Relaxed surfaces of YIrH6 (R-3m)

Miller indices refer to the conventional cell with roughly a = 4.4 Å, c = 11.4 Å. A slab's termination, or an adsorbate's site, needn't be the most stable one. Unless it was free, the lattice is the bulk crystal's, which may come from another functional.

A (01-12) slab (24 H, 4 Ir and 4 Y atoms), relaxed in r2SCAN:
32
Lattice="4.4505 0 0 0 4.6682 0 0 0 27.1033" pbc="T T F"
H 1.098 4.254 7.57
H 3.352 4.254 7.57
H 0 1.537 7.818
Ir 0 0.12 8.681
Y 2.225 2.706 8.938
H 0 3.325 9.453
H 1.203 0.678 9.673
H 3.247 0.678 9.673
H 1.023 2.287 10.927
H 3.428 2.287 10.927
H 2.225 4.256 11.257
Y 0 0.314 11.811
Ir 2.225 2.749 11.951
H 2.225 1.27 12.65
H 1.064 3.168 13.031
H 3.386 3.168 13.031
H 1.161 0.23 14.072
H 3.289 0.23 14.072
H 0 2.127 14.453
Ir 0 0.648 15.152
Y 2.225 3.084 15.292
H 0 3.809 15.846
H 1.203 1.111 16.176
H 3.248 1.111 16.176
H 1.022 2.719 17.431
H 3.429 2.719 17.431
H 2.225 0.073 17.651
Y 0 0.692 18.165
Ir 2.225 3.277 18.423
H 2.225 1.861 19.285
H 1.127 3.812 19.533
H 3.323 3.812 19.533
